Relaxed surfaces of LaIrO4 (P21/c)

Miller indices refer to the conventional cell with roughly a = 7.8 Å, b = 5.5 Å, c = 7.5 Å, beta = 100.0°. A slab's termination, or an adsorbate's site, needn't be the most stable one. Unless it was free, the lattice is the bulk crystal's, which may come from another functional.

A (100) slab with H added as an adsorbate (1 H, 16 Ir, 16 La and 64 O atoms, net moment 0.9 μB), relaxed in RPBE with the first 48 atoms held:
97
Lattice="5.6365 7.6832 0 -5.6365 7.6832 0 0 0 29.1682" pbc="T T F"
O -0.111 3.503 6.632
O -2.708 7.345 6.632
O 2.929 7.345 6.632
O -0.111 11.186 6.632
O 0.049 6.992 6.995
O -2.867 10.834 6.995
O 2.77 10.834 6.995
O 0.049 14.675 6.995
La 1.495 5.201 7.247
La -4.313 9.043 7.247
La 1.323 9.043 7.247
La 1.495 12.884 7.247
O -0.911 1.445 8.195
Ir -1.312 3.38 8.17
O -1.907 5.287 8.195
O 3.73 5.287 8.195
Ir -1.506 7.222 8.17
Ir 4.131 7.222 8.17
O -0.911 9.129 8.195
Ir -1.312 11.063 8.17
O 0.467 3.862 9.095
O -3.285 7.703 9.095
O 2.351 7.703 9.095
O 0.467 11.545 9.095
O -0.406 6.932 9.816
O -2.412 10.774 9.816
O 3.225 10.774 9.816
O -0.406 14.615 9.816
O 0.836 1.671 10.744
Ir 1.52 3.571 10.744
O -3.654 5.513 10.744
O 1.983 5.513 10.744
Ir -4.339 7.413 10.744
Ir 1.298 7.413 10.744
O 0.836 9.354 10.744
Ir 1.52 11.255 10.744
O 0.002 3.9 11.923
O -2.82 7.742 11.923
O 2.817 7.742 11.923
O 0.002 11.583 11.923
La -1.246 1.784 12.088
La -1.572 5.626 12.088
La 4.065 5.626 12.088
La -1.246 9.468 12.088
O 0.155 7.298 12.413
O -2.973 11.14 12.413
O 2.664 11.14 12.413
O 0.155 14.981 12.413
O -0.025 1.942 14.213
O -0.026 9.629 14.236
O -0.038 5.299 14.304
O -0.034 12.974 14.307
La -4.279 7.474 14.401
La 1.349 7.476 14.408
O -2.667 5.754 14.53
O 2.97 5.755 14.527
O -2.69 9.176 14.701
O 2.952 9.176 14.678
La 1.639 3.619 14.786
La 1.641 11.301 14.789
O -0.627 7.485 15.825
O 5.015 7.482 15.811
Ir -1.143 1.702 15.867
Ir -1.16 5.581 15.861
Ir -1.15 9.391 15.894
Ir -1.163 13.261 15.859
O -1.771 3.647 16.049
O -1.772 11.331 16.072
O 0.537 2.242 16.844
O 0.509 5.104 16.937
O 0.548 9.882 16.91
O 0.503 12.784 16.948
O -2.231 5.905 17.54
O 3.4 5.908 17.532
O -2.2 9.1 17.596
O 3.455 9.102 17.57
O -4.548 7.52 18.209
O 1.085 7.499 18.264
Ir -4.017 9.409 18.48
Ir 1.642 9.399 18.55
La -1.133 3.643 18.603
Ir -4.009 5.635 18.552
Ir 1.632 5.594 18.552
La -1.14 11.36 18.621
O 2.081 3.643 18.773
O 2.105 11.357 18.757
La -1.21 7.48 19.284
La 4.401 7.51 19.282
O 0.024 1.864 19.632
O -0.013 5.436 19.619
O 0.001 9.563 19.595
O -0.01 13.147 19.622
O 2.694 5.955 20.046
O -2.97 6.005 20.058
O 2.689 9.049 20.055
O -2.885 9.116 20.188
H -3.525 9.132 20.919

A (100) slab with CH3 added as an adsorbate (1 C, 3 H, 16 Ir, 16 La and 64 O atoms, net moment 0.9 μB), relaxed in RPBE with the first 48 atoms held:
100
Lattice="5.6365 7.6832 0 -5.6365 7.6832 0 0 0 29.1682" pbc="T T F"
O -0.111 3.503 6.632
O -2.708 7.345 6.632
O 2.929 7.345 6.632
O -0.111 11.186 6.632
O 0.049 6.992 6.995
O -2.867 10.834 6.995
O 2.77 10.834 6.995
O 0.049 14.675 6.995
La 1.495 5.201 7.247
La -4.313 9.043 7.247
La 1.323 9.043 7.247
La 1.495 12.884 7.247
O -0.911 1.445 8.195
Ir -1.312 3.38 8.17
O -1.907 5.287 8.195
O 3.73 5.287 8.195
Ir -1.506 7.222 8.17
Ir 4.131 7.222 8.17
O -0.911 9.129 8.195
Ir -1.312 11.063 8.17
O 0.467 3.862 9.095
O -3.285 7.703 9.095
O 2.351 7.703 9.095
O 0.467 11.545 9.095
O -0.406 6.932 9.816
O -2.412 10.774 9.816
O 3.225 10.774 9.816
O -0.406 14.615 9.816
O 0.836 1.671 10.744
Ir 1.52 3.571 10.744
O -3.654 5.513 10.744
O 1.983 5.513 10.744
Ir -4.339 7.413 10.744
Ir 1.298 7.413 10.744
O 0.836 9.354 10.744
Ir 1.52 11.255 10.744
O 0.002 3.9 11.923
O -2.82 7.742 11.923
O 2.817 7.742 11.923
O 0.002 11.583 11.923
La -1.246 1.784 12.088
La -1.572 5.626 12.088
La 4.065 5.626 12.088
La -1.246 9.468 12.088
O 0.155 7.298 12.413
O -2.973 11.14 12.413
O 2.664 11.14 12.413
O 0.155 14.981 12.413
O -0.016 1.94 14.215
O -0.024 9.628 14.238
O -0.03 5.3 14.302
O -0.03 12.974 14.307
La -4.274 7.474 14.397
La 1.353 7.475 14.408
O -2.661 5.754 14.523
O 2.974 5.755 14.528
O -2.685 9.176 14.697
O 2.96 9.175 14.668
La 1.643 3.618 14.792
La 1.644 11.3 14.786
O -0.621 7.486 15.83
O 5.022 7.481 15.813
Ir -1.139 1.698 15.865
Ir -1.156 5.58 15.855
Ir -1.147 9.392 15.893
Ir -1.158 13.261 15.859
O -1.767 3.645 16.04
O -1.77 11.331 16.071
O 0.532 2.248 16.861
O 0.514 5.108 16.936
O 0.549 9.885 16.913
O 0.506 12.784 16.948
O -2.236 5.903 17.53
O 3.404 5.903 17.533
O -2.207 9.108 17.594
O 3.452 9.101 17.561
O -4.545 7.523 18.219
O 1.099 7.501 18.257
Ir -4.016 9.412 18.5
Ir 1.65 9.401 18.55
La -1.13 3.648 18.584
Ir -4.008 5.636 18.552
Ir 1.636 5.595 18.553
La -1.136 11.349 18.62
O 2.081 3.646 18.788
O 2.109 11.36 18.762
La -1.202 7.481 19.247
La 4.401 7.506 19.273
O 0.007 1.869 19.611
O -0.009 5.437 19.617
O 0.016 9.561 19.598
O -0.007 13.142 19.622
O 2.696 5.956 20.049
O -2.969 6.029 20.053
O 2.696 9.046 20.054
O -2.803 9.16 20.179
C -3.338 9.308 21.5
H 1.745 2.57 21.603
H -4.001 8.47 21.768
H -2.486 9.321 22.2

A (100) slab (16 Ir, 16 La and 64 O atoms, net moment 2.9 μB), relaxed in RPBE with the first 48 atoms held:
96
Lattice="5.6365 7.6832 0 -5.6365 7.6832 0 0 0 29.1682" pbc="T T F"
O -0.111 3.503 6.632
O -2.708 7.345 6.632
O 2.929 7.345 6.632
O -0.111 11.186 6.632
O 0.049 6.992 6.995
O -2.867 10.834 6.995
O 2.77 10.834 6.995
O 0.049 14.675 6.995
La 1.495 5.201 7.247
La -4.313 9.043 7.247
La 1.323 9.043 7.247
La 1.495 12.884 7.247
O -0.911 1.445 8.195
Ir -1.312 3.38 8.17
O -1.907 5.287 8.195
O 3.73 5.287 8.195
Ir -1.506 7.222 8.17
Ir 4.131 7.222 8.17
O -0.911 9.129 8.195
Ir -1.312 11.063 8.17
O 0.467 3.862 9.095
O -3.285 7.703 9.095
O 2.351 7.703 9.095
O 0.467 11.545 9.095
O -0.406 6.932 9.816
O -2.412 10.774 9.816
O 3.225 10.774 9.816
O -0.406 14.615 9.816
O 0.836 1.671 10.744
Ir 1.52 3.571 10.744
O -3.654 5.513 10.744
O 1.983 5.513 10.744
Ir -4.339 7.413 10.744
Ir 1.298 7.413 10.744
O 0.836 9.354 10.744
Ir 1.52 11.255 10.744
O 0.002 3.9 11.923
O -2.82 7.742 11.923
O 2.817 7.742 11.923
O 0.002 11.583 11.923
La -1.246 1.784 12.088
La -1.572 5.626 12.088
La 4.065 5.626 12.088
La -1.246 9.468 12.088
O 0.155 7.298 12.413
O -2.973 11.14 12.413
O 2.664 11.14 12.413
O 0.155 14.981 12.413
O -0.013 1.947 14.226
O -0.012 9.63 14.226
O -0.029 5.295 14.301
O -0.028 12.978 14.301
La -4.272 7.476 14.399
La 1.364 7.475 14.399
O -2.662 5.753 14.522
O 2.975 5.753 14.523
O -2.676 9.177 14.673
O 2.961 9.176 14.674
La 1.645 3.62 14.801
La 1.645 11.303 14.8
O -0.621 7.481 15.803
O 5.017 7.481 15.805
Ir -1.14 1.699 15.871
Ir -1.155 5.58 15.854
Ir -1.14 9.382 15.871
Ir -1.155 13.263 15.854
O -1.757 3.644 16.046
O -1.756 11.327 16.047
O 0.552 2.193 16.899
O 0.52 5.088 16.928
O 0.552 9.877 16.9
O 0.52 12.772 16.928
O -2.229 5.909 17.529
O 3.406 5.91 17.529
O -2.183 9.082 17.566
O 3.454 9.082 17.566
O -4.567 7.497 18.242
O 1.069 7.497 18.241
Ir -4.003 5.609 18.546
Ir 1.634 5.61 18.546
Ir -3.99 9.385 18.542
Ir 1.646 9.385 18.542
La -1.123 3.656 18.585
La -1.124 11.339 18.586
O 2.12 3.654 18.743
O 2.122 11.336 18.741
La -1.22 7.497 19.312
La 4.417 7.496 19.312
O 0.006 1.875 19.594
O -0.003 5.437 19.606
O 0.006 9.558 19.593
O -0.004 13.12 19.606
O -2.965 5.974 20.048
O 2.672 5.975 20.048
O -2.964 9.018 20.054
O 2.672 9.015 20.053
